Relaxed surfaces of MgAl2S4 (Fd-3m)

Miller indices refer to the conventional cell with roughly a = 10.2 Å. A slab's termination, or an adsorbate's site, needn't be the most stable one. Unless it was free, the lattice is the bulk crystal's, which may come from another functional.

A (100) slab (24 Al, 12 Mg and 48 S atoms), relaxed in r2SCAN with the first 30 atoms held:
84
Lattice="7.1999 0 0 0 14.3999 0 0 0 29.5934" pbc="T T F"
Mg 3.6 1.8 12.251
Mg 3.6 9 12.251
S 0 3.771 13.403
S 0 7.029 13.403
S 0 10.971 13.403
S 0 14.229 13.403
Al 1.8 5.4 13.524
Al 5.4 5.4 13.524
Al 1.8 12.6 13.524
Al 5.4 12.6 13.524
S 3.6 3.771 13.645
S 3.6 7.029 13.645
S 3.6 10.971 13.645
S 3.6 14.229 13.645
Mg 0 1.8 14.797
Mg 0 9 14.797
S 1.971 5.4 15.949
S 5.229 5.4 15.949
S 1.971 12.6 15.949
S 5.229 12.6 15.949
Al 3.6 0 16.069
Al 3.6 3.6 16.069
Al 3.6 7.2 16.069
Al 3.6 10.8 16.069
S 1.971 1.8 16.19
S 5.229 1.8 16.19
S 1.971 9 16.19
S 5.229 9 16.19
Mg 0 5.4 17.342
Mg 0 12.6 17.342
S 2.724 10.838 7.767
S 2.725 14.361 7.768
S 3.892 3.246 8.168
S 3.891 7.554 8.167
Mg 1.118 12.6 8.273
S 0.313 3.347 8.445
S 0.313 7.453 8.444
S 6.349 10.922 8.499
S 6.349 14.278 8.5
Al 2.128 1.886 8.685
Al 5.713 2.022 8.746
Al 5.712 8.779 8.745
Al 2.128 8.914 8.684
Mg 4.363 12.6 8.714
Mg 3.791 5.4 9.45
S 1.623 1.685 10.912
Al 0.169 3.633 10.943
Al 0.169 7.167 10.94
S 1.623 9.115 10.912
S 1.429 12.599 10.873
S 5.655 1.872 11.025
S 5.704 5.4 10.996
S 5.654 8.927 11.024
Al 6.969 10.941 10.962
Al 6.969 14.258 10.964
S 1.811 5.401 11.051
S 5.266 12.599 11.187
S 3.637 0.121 18.492
S 3.62 3.445 18.524
S 0.003 0.196 18.605
Al 1.892 1.731 18.62
S 0.036 3.375 18.568
S 3.601 7.317 18.567
Al 5.363 9.054 18.615
S 3.576 10.646 18.559
Al 5.387 1.807 18.674
S 7.13 7.404 18.655
Al 1.854 8.942 18.706
S 0.036 10.613 18.651
Mg 3.45 5.274 20.124
Mg 3.444 12.643 20.082
Al 0.291 3.269 20.829
Al 6.915 11.266 20.831
Al 7.198 0.047 20.903
Al 7.104 7.119 20.941
S 1.823 1.634 21.025
S 5.674 1.923 21.117
S 5.713 9.279 21.106
S 1.658 8.738 21.151
S 1.269 5.247 21.407
S 5.472 12.878 21.377
S 1.424 12.6 21.456
S 5.183 6.017 21.703
Mg 3.827 7.98 21.691

A (310) slab (28 Al, 14 Mg and 56 S atoms), relaxed in r2SCAN:
98
Lattice="10.1823 0 0 0 16.0996 0 0 0 25.7423" pbc="T T F"
S 3.018 3.199 7.034
S 7.311 3.516 6.959
S 9.602 13.742 7.512
Al 5.078 3.647 7.64
S 5.388 5.87 7.819
S 9.969 5.749 8.104
S 5.391 13.746 8.119
Mg 8.579 1.925 8.151
Al 7.619 5.502 8.255
Al 7.686 13.936 8.455
S 2.765 0.043 8.709
S 2.219 8.395 8.674
S 7.783 7.95 8.907
S 7.41 0.025 9.086
Al 2.628 2.363 9.106
Al 10.155 7.931 9.138
Mg 1.06 14.398 9.181
Al 4.967 15.87 9.154
Mg 3.775 6.656 9.446
S 5.001 2.248 9.53
Mg 7.368 10.267 9.464
S 10.064 10.317 9.484
S 0.216 2.438 9.598
S 4.957 10.434 9.721
Al 2.247 10.364 9.854
Al 0.084 4.785 10.24
S 2.563 12.637 10.167
S 2.49 4.72 10.315
Al 4.969 12.737 10.278
S 7.501 12.755 10.445
S 7.75 4.901 10.49
Al 7.591 7.227 11.203
S 10.008 7.037 11.253
S 5.272 15.052 11.275
Mg 6.256 3.197 11.352
S 5.183 7.306 11.412
S 10.089 15.322 11.352
Al 7.689 15.4 11.368
Mg 9.166 11.268 11.501
S 2.47 1.766 11.932
Al 0.137 1.53 11.995
Al 5.049 9.646 12.011
S 7.505 9.519 12.077
S 2.61 9.852 12.088
S 7.829 1.517 12.159
S 0.216 3.872 12.515
Al 2.584 4.033 12.564
S 4.886 11.972 12.651
Mg 3.753 0 12.871
Mg 1.257 8.05 12.871
S 4.886 4.127 13.092
Al 2.584 12.066 13.178
S 0.216 12.228 13.227
S 7.829 14.582 13.584
S 2.61 6.248 13.654
Al 5.049 6.453 13.731
S 7.505 6.58 13.665
Al 0.137 14.57 13.748
S 2.47 14.333 13.81
Mg 9.166 4.832 14.241
S 5.183 8.793 14.33
Al 7.689 0.699 14.374
S 10.089 0.778 14.39
Mg 6.256 12.903 14.39
S 5.272 1.048 14.467
Al 7.591 8.873 14.539
S 10.008 9.062 14.489
S 7.501 3.345 15.297
S 7.75 11.198 15.252
S 2.49 11.38 15.427
Al 4.969 3.362 15.464
Al 0.084 11.314 15.502
S 2.563 3.462 15.576
Al 2.247 5.735 15.888
S 4.957 5.665 16.022
S 0.216 13.662 16.144
S 5.001 13.851 16.212
Mg 7.368 5.833 16.278
S 10.064 5.782 16.259
Mg 3.775 9.443 16.297
Al 4.967 0.23 16.589
Mg 1.06 1.701 16.562
Al 10.155 8.168 16.604
Al 2.628 13.737 16.636
S 7.41 16.074 16.656
S 7.783 8.15 16.835
S 2.765 16.057 17.033
S 2.219 7.705 17.068
Al 7.686 2.164 17.287
Al 7.619 10.598 17.487
S 5.391 2.353 17.624
S 9.969 10.35 17.638
Mg 8.579 14.174 17.591
S 5.388 10.23 17.923
Al 5.078 12.453 18.102
S 9.602 2.358 18.23
S 3.018 12.9 18.708
S 7.311 12.584 18.784

A (100) slab (12 Al, 6 Mg and 24 S atoms), relaxed in r2SCAN with the first 14 atoms held:
42
Lattice="7.1999 0 0 0 7.1999 0 0 0 28.4412" pbc="T T F"
Mg 5.4 3.6 12.251
S 0.171 0 13.403
S 3.429 0 13.403
Al 1.8 1.8 13.524
Al 1.8 5.4 13.524
S 0.171 3.6 13.645
S 3.429 3.6 13.645
Mg 5.4 0 14.797
S 1.8 1.971 15.949
S 1.8 5.229 15.949
Al 0 3.6 16.069
Al 3.6 3.6 16.069
S 5.4 1.971 16.19
S 5.4 5.229 16.19
S 3.787 3.407 8.143
S 7.013 3.407 8.143
Mg 1.8 1.203 8.278
S 3.82 7.111 8.404
S 6.98 7.111 8.404
Al 5.4 1.724 8.646
Al 5.4 5.157 8.605
Mg 1.8 3.801 9.557
S 5.4 1.573 10.931
S 1.8 1.659 10.885
S 5.4 5.551 10.882
Al 0.004 7.188 11.015
Al 3.596 7.188 11.015
S 1.8 5.616 11.06
Mg 1.8 0 17.361
S 3.737 3.601 18.502
S 7.063 3.601 18.502
S 3.81 0 18.572
S 6.99 0 18.572
Al 5.4 1.839 18.743
Al 5.4 5.361 18.747
Mg 1.8 3.601 20.118
Al 0.108 0.001 20.879
Al 3.492 0.001 20.879
S 5.4 1.563 21.076
S 5.4 5.639 21.078
S 1.8 1.543 21.352
S 1.8 5.659 21.352

A (311) slab (16 Al, 8 Mg and 32 S atoms), relaxed in r2SCAN with the first 22 atoms held:
56
Lattice="7.1999 0 0 -3.6 11.9397 0 0 0 26.6003" pbc="T T F"
Al 1.8 2.714 11.107
Al 0 8.683 11.107
Al 3.6 8.683 11.107
Mg 5.4 0.543 11.49
S -1.8 10.209 11.692
S 1.8 10.106 11.911
S 0.171 4.29 11.983
S 3.429 4.29 11.983
Al 1.8 5.97 12.642
S 0.171 7.649 13.3
S 3.429 7.649 13.3
S 1.8 1.834 13.373
S 5.4 1.731 13.591
Mg -1.8 11.397 13.793
Al 0 3.256 14.177
Al 3.6 3.256 14.177
Al 1.8 9.226 14.177
Mg -1.8 7.055 14.561
S 1.8 4.782 14.762
S 5.4 4.679 14.981
S 0.171 10.803 15.053
S 3.429 10.803 15.053
S 4.077 6.986 6.853
S 5.336 0.874 7.039
S 1.74 0.701 7.402
Mg 1.669 10.599 7.781
Al -0.106 2.004 8.186
Al 3.617 2.037 8.205
Al -2.146 8.209 8.319
S 5.39 3.617 8.463
Mg 2.725 5.897 8.49
S 1.858 3.63 8.746
S -0.298 9.615 8.738
S 3.631 9.88 8.965
Al -1.841 11.457 9.506
S 0.178 1.143 10.305
S 3.411 1.053 10.28
S -1.826 7.197 10.344
S 1.82 7.158 10.419
Mg 5.429 4.69 10.639
Al 5.304 0.432 15.893
S -0.231 2.124 16.393
S 3.753 2.245 16.457
S 1.855 8.287 16.459
S -1.817 8.229 16.64
Mg 2.083 5.909 17.06
Al 3.538 9.89 17.15
Al 5.502 3.937 17.151
Mg 1.772 1.205 17.375
Al -0.017 9.612 17.682
S 1.747 11.213 17.978
S 0.089 4.987 18.115
S -1.93 10.974 18.248
S 4.108 5.321 18.363
Al -1.256 6.787 18.384
S -0.108 8.269 19.518

A (110) slab (12 Al, 6 Mg and 24 S atoms), relaxed in r2SCAN with the first 14 atoms held:
42
Lattice="7.1999 0 0 0 10.1823 0 0 0 23.4905" pbc="T T F"
Al 0 0 10.76
Al 3.6 0 10.76
S 3.771 2.425 10.76
S 7.029 2.425 10.76
Mg 1.8 3.818 10.76
Mg 5.4 6.364 10.76
S 0.171 7.757 10.76
S 3.429 7.757 10.76
S 5.4 0.121 12.389
S 1.8 10.062 12.389
Al 5.4 2.546 12.56
Al 1.8 7.637 12.56
S 5.4 4.97 12.731
S 1.8 5.212 12.731
S 3.782 2.943 6.973
S 7.018 2.943 6.973
S 0.182 7.239 6.973
S 3.418 7.239 6.973
Al 0 5.091 7.59
Al 3.6 5.091 7.59
Mg 1.8 1.88 7.687
Mg 5.4 8.303 7.687
Al 5.4 2.504 8.931
S 5.4 4.915 8.943
S 1.8 5.267 8.943
Al 1.8 7.678 8.931
S 5.4 0.12 9.001
S 1.8 10.062 9.001
S 3.61 2.636 14.182
S 7.19 2.636 14.182
S 0.01 7.546 14.182
S 3.59 7.546 14.182
Al 0 5.091 14.461
Al 3.6 5.091 14.461
Mg 1.8 0.93 14.824
Mg 5.4 9.253 14.824
Al 5.4 2.548 15.658
Al 1.8 7.635 15.658
S 5.4 4.834 16.029
S 1.8 5.349 16.029
S 5.4 0.634 16.617
S 1.8 9.548 16.617

A (310) slab (56 Al, 28 Mg and 112 S atoms), relaxed in r2SCAN:
196
Lattice="10.1823 0 0 0 32.1991 0 0 0 25.7423" pbc="T T F"
S 2.932 6.698 6.934
S 2.282 15.027 7.002
S 7.243 6.447 7.172
S 8.122 14.799 7.25
S 0.531 0.755 7.644
Al 5.157 6.855 7.688
S 0.285 17.389 7.693
S 4.559 25.496 7.704
S 4.81 9.087 7.834
Al 0.102 15.133 7.771
S 0.194 8.765 8.079
S 5.093 17.16 8.133
S 4.81 0.814 8.187
Mg 1.667 5.159 8.215
Al 2.573 8.649 8.207
Mg 7.735 17.031 8.211
S 0.23 25.216 8.178
Al 2.604 17.012 8.264
Al 2.488 1.003 8.504
Mg 3.156 13.368 8.499
S 8.022 11.547 8.6
Al 2.494 25.483 8.585
Mg 4.69 27.787 8.588
S 7.414 3.26 8.731
S 7.597 19.488 8.652
S 2.283 11.147 8.775
S 7.564 27.466 8.826
S 2.722 19.266 8.917
S 2.801 3.212 9.034
Al 10.144 10.855 8.995
Mg 0.013 19.367 9.047
Al 5.214 19.303 9.135
Al 5.213 2.979 9.166
Al 9.884 27.299 9.246
S 2.325 27.624 9.232
Mg 9.087 1.507 9.299
Al 7.569 5.577 9.274
S 5.386 21.614 9.327
Mg 6.505 9.777 9.432
Al 7.827 13.776 9.433
S 9.848 29.578 9.375
Mg 6.259 25.506 9.531
S 5.167 5.471 9.567
S 0.07 13.767 9.567
S 5.239 13.81 9.645
S 10.029 5.635 9.682
S 10.026 21.744 9.656
S 5.259 29.791 9.783
Al 7.648 21.547 9.881
Al 7.626 29.612 9.973
S 7.742 7.903 10.435
Al 10.124 7.934 10.35
S 2.437 8.127 10.444
Al 5.209 16.095 10.409
S 2.757 16.257 10.444
Al 0.015 24.135 10.374
Al 5.122 32.175 10.409
S 7.585 16.014 10.472
S 7.775 23.911 10.475
S 2.448 24.287 10.523
S 7.557 31.989 10.476
S 2.656 0.072 10.6
Mg 3.998 22.462 11.136
S 0.181 10.299 11.184
Al 2.593 10.434 11.164
S 5 18.395 11.229
Mg 1.086 30.478 11.173
S 4.939 2.23 11.318
S 5.01 10.588 11.301
Al 2.58 18.569 11.267
S 0.103 26.38 11.326
Al 2.476 2.4 11.367
S 0.072 2.453 11.373
Mg 3.876 6.398 11.364
Mg 1.303 14.594 11.422
S 0.185 18.595 11.376
S 4.986 26.613 11.417
Al 2.567 26.661 11.441
S 7.757 5.007 11.895
Al 5.139 12.903 11.947
S 7.537 13.119 11.862
Al 10.105 4.785 12.043
S 2.717 12.737 12.029
Al 0.084 20.899 12.021
S 2.357 4.675 12.1
S 2.495 20.813 12.124
S 7.837 21.044 12.11
Al 5.104 28.96 12.142
S 7.502 29.078 12.2
S 2.678 28.872 12.268
S 10.066 23.203 12.623
S 10.058 7.161 12.672
Mg 8.853 11.337 12.72
S 5.252 15.228 12.712
S 5.264 31.273 12.693
Al 7.664 7.204 12.776
Al 7.655 15.309 12.818
Mg 6.525 3.22 12.871
Mg 6.428 19.319 12.871
Al 7.655 23.33 12.925
S 5.264 7.366 13.05
S 5.252 23.41 13.03
Mg 8.853 27.302 13.022
Al 7.664 31.435 12.966
S 10.066 15.436 13.12
S 10.058 31.478 13.07
S 7.502 9.561 13.543
S 2.678 9.767 13.475
S 2.357 1.765 13.642
Al 5.104 9.679 13.6
S 7.837 17.595 13.632
S 2.495 17.826 13.618
Al 10.105 1.654 13.7
Al 0.084 17.74 13.721
S 2.717 25.902 13.713
S 7.757 1.433 13.847
Al 5.139 25.736 13.796
S 7.537 25.519 13.881
Al 2.567 11.978 14.301
S 4.986 12.026 14.326
Mg 1.303 24.045 14.32
Mg 3.876 0.042 14.378
S 0.072 3.987 14.369
Al 2.476 4.04 14.376
S 4.939 4.21 14.425
S 0.103 12.259 14.416
S 0.185 20.044 14.366
S 5.01 28.051 14.441
Al 2.58 20.07 14.475
S 5 20.244 14.513
Mg 1.086 8.161 14.57
Mg 3.998 16.177 14.606
Al 2.593 28.205 14.578
S 0.181 28.34 14.558
S 2.656 6.368 15.142
S 2.448 14.352 15.22
Al 5.122 6.464 15.334
S 7.557 6.65 15.266
S 7.775 14.728 15.267
S 2.757 22.382 15.299
Al 5.209 22.544 15.333
S 7.585 22.625 15.27
S 2.437 30.512 15.298
S 7.742 30.736 15.307
Al 0.015 14.504 15.369
Al 10.124 30.705 15.392
Al 7.626 9.027 15.769
Al 7.648 17.092 15.862
S 5.259 8.848 15.96
S 10.029 0.805 16.061
S 10.026 16.895 16.086
S 5.239 24.829 16.097
S 5.167 0.969 16.175
Mg 6.259 13.132 16.211
S 0.07 24.872 16.175
Al 7.827 24.863 16.309
Mg 6.505 28.862 16.31
Mg 9.087 4.933 16.444
S 9.848 9.061 16.368
S 5.386 17.025 16.415
Al 7.569 0.863 16.468
S 2.325 11.015 16.51
Al 9.884 11.34 16.496
Al 5.213 3.461 16.576
Al 5.214 19.336 16.607
S 2.801 3.228 16.708
Mg 0.013 19.272 16.696
Al 10.144 27.784 16.747
S 2.722 19.373 16.825
S 7.564 11.173 16.917
S 7.414 3.18 17.012
S 2.283 27.492 16.967
S 7.597 19.151 17.09
S 8.022 27.092 17.142
Al 2.488 5.437 17.239
Mg 4.69 10.852 17.155
Al 2.494 13.156 17.157
Mg 3.156 25.271 17.243
Mg 1.667 1.281 17.527
Al 2.604 21.627 17.479
Mg 7.735 21.608 17.531
Al 2.573 29.99 17.536
S 4.81 5.626 17.556
S 0.23 13.423 17.564
S 5.093 21.479 17.61
S 0.194 29.874 17.664
S 4.81 29.552 17.908
S 4.559 13.143 18.038
S 0.285 21.25 18.049
Al 0.102 23.506 17.972
S 0.531 5.685 18.098
Al 5.157 31.784 18.054
S 8.122 23.84 18.492
S 7.243 32.192 18.57
S 2.282 23.612 18.741
S 2.932 31.941 18.808

A (100) slab (48 Al, 24 Mg and 96 S atoms), relaxed in r2SCAN with the first 60 atoms held:
168
Lattice="7.1999 0 0 0 28.7998 0 0 0 29.5934" pbc="T T F"
Mg 3.6 1.8 12.251
Mg 3.6 9 12.251
Mg 3.6 16.2 12.251
Mg 3.6 23.4 12.251
S 0 3.771 13.403
S 0 7.029 13.403
S 0 10.971 13.403
S 0 14.229 13.403
S 0 18.17 13.403
S 0 21.429 13.403
S 0 25.37 13.403
S 0 28.629 13.403
Al 1.8 5.4 13.524
Al 5.4 5.4 13.524
Al 1.8 12.6 13.524
Al 5.4 12.6 13.524
Al 1.8 19.8 13.524
Al 5.4 19.8 13.524
Al 1.8 27 13.524
Al 5.4 27 13.524
S 3.6 3.771 13.645
S 3.6 7.029 13.645
S 3.6 10.971 13.645
S 3.6 14.229 13.645
S 3.6 18.17 13.645
S 3.6 21.429 13.645
S 3.6 25.37 13.645
S 3.6 28.629 13.645
Mg 0 1.8 14.797
Mg 0 9 14.797
Mg 0 16.2 14.797
Mg 0 23.4 14.797
S 1.971 5.4 15.949
S 5.229 5.4 15.949
S 1.971 12.6 15.949
S 5.229 12.6 15.949
S 1.971 19.8 15.949
S 5.229 19.8 15.949
S 1.971 27 15.949
S 5.229 27 15.949
Al 3.6 0 16.069
Al 3.6 3.6 16.069
Al 3.6 7.2 16.069
Al 3.6 10.8 16.069
Al 3.6 14.4 16.069
Al 3.6 18 16.069
Al 3.6 21.6 16.069
Al 3.6 25.2 16.069
S 1.971 1.8 16.19
S 5.229 1.8 16.19
S 1.971 9 16.19
S 5.229 9 16.19
S 1.971 16.2 16.19
S 5.229 16.2 16.19
S 1.971 23.4 16.19
S 5.229 23.4 16.19
Mg 0 5.4 17.342
Mg 0 12.6 17.342
Mg 0 19.8 17.342
Mg 0 27 17.342
S 2 28.745 7.737
S 2.707 10.827 7.766
S 2.706 14.343 7.762
S 5.309 28.734 7.786
Mg 0.06 27.422 7.889
S 3.632 3.261 8.188
S 3.868 7.547 8.167
S 3.877 17.616 8.168
S 3.619 21.843 8.232
S 3.609 24.962 8.206
Mg 1.102 12.597 8.268
S 0.032 3.34 8.426
S 0.301 17.736 8.447
S 0.288 7.441 8.453
S 6.331 10.913 8.501
S 6.339 14.267 8.506
S 0.021 21.915 8.483
S 0.008 25.107 8.505
Al 1.829 1.954 8.623
Al 5.433 1.959 8.634
Al 5.69 8.777 8.745
Al 2.105 8.912 8.684
Mg 4.344 12.613 8.718
Al 2.114 16.274 8.688
Al 5.702 16.417 8.75
Al 1.92 23.383 8.694
Al 5.308 23.386 8.694
Mg 3.622 27.267 9.106
Mg 3.696 5.422 9.462
Mg 3.698 19.767 9.466
S 1.584 1.733 10.907
S 5.635 1.749 10.919
Al 0.032 3.639 10.932
Al 0.146 7.177 10.941
S 1.618 9.099 10.915
S 1.428 12.588 10.872
S 1.614 16.073 10.917
Al 0.145 18.049 10.948
Al 0.023 21.584 10.856
Al 7.199 25.258 10.921
S 1.734 5.373 11.04
S 5.623 5.399 11.013
S 5.647 8.921 11.026
Al 6.959 10.95 10.962
Al 6.979 14.27 10.962
S 5.651 16.264 11.03
S 5.625 19.781 11.026
S 1.602 23.447 10.981
S 5.61 23.44 10.981
S 5.516 27.044 11.029
S 1.67 27.052 11.009
S 1.737 19.809 11.055
S 5.265 12.597 11.189
Al 7.189 28.699 11.18
S 3.637 0.121 18.492
S 3.619 3.444 18.522
S 3.636 14.518 18.493
S 3.619 17.841 18.526
S 0.003 0.198 18.604
Al 1.892 1.728 18.627
S 0.037 3.374 18.566
S 3.601 7.313 18.561
Al 5.365 9.054 18.615
S 3.577 10.643 18.562
S 0.002 14.594 18.608
Al 1.891 16.129 18.616
S 0.036 17.775 18.569
S 3.599 21.723 18.576
Al 5.363 23.454 18.611
S 0.035 25.017 18.65
S 3.576 25.054 18.554
Al 5.388 1.808 18.682
S 7.131 7.402 18.655
Al 1.856 8.943 18.707
S 0.036 10.611 18.653
Al 5.387 16.208 18.669
S 7.13 21.807 18.654
Al 1.851 23.345 18.702
Mg 3.448 5.279 20.122
Mg 3.439 12.647 20.083
Mg 3.453 19.667 20.123
Mg 3.446 27.039 20.084
Al 0.291 3.271 20.828
Al 6.909 11.273 20.831
Al 0.293 17.669 20.827
Al 6.916 25.662 20.832
Al 7.197 0.044 20.905
Al 7.105 7.117 20.94
Al 7.195 14.452 20.906
Al 7.103 21.518 20.938
S 1.822 1.635 21.027
S 1.823 16.033 21.026
S 5.674 1.926 21.117
S 1.666 8.728 21.149
S 5.72 9.274 21.108
S 5.674 16.325 21.118
S 5.708 23.682 21.102
S 1.65 23.148 21.15
S 1.27 5.245 21.408
S 5.466 12.879 21.38
S 1.271 19.65 21.406
S 5.474 27.279 21.377
S 1.42 12.599 21.458
S 1.424 27.002 21.455
S 5.184 6.012 21.701
Mg 3.833 7.979 21.703
S 5.183 20.418 21.702
Mg 3.82 22.376 21.667
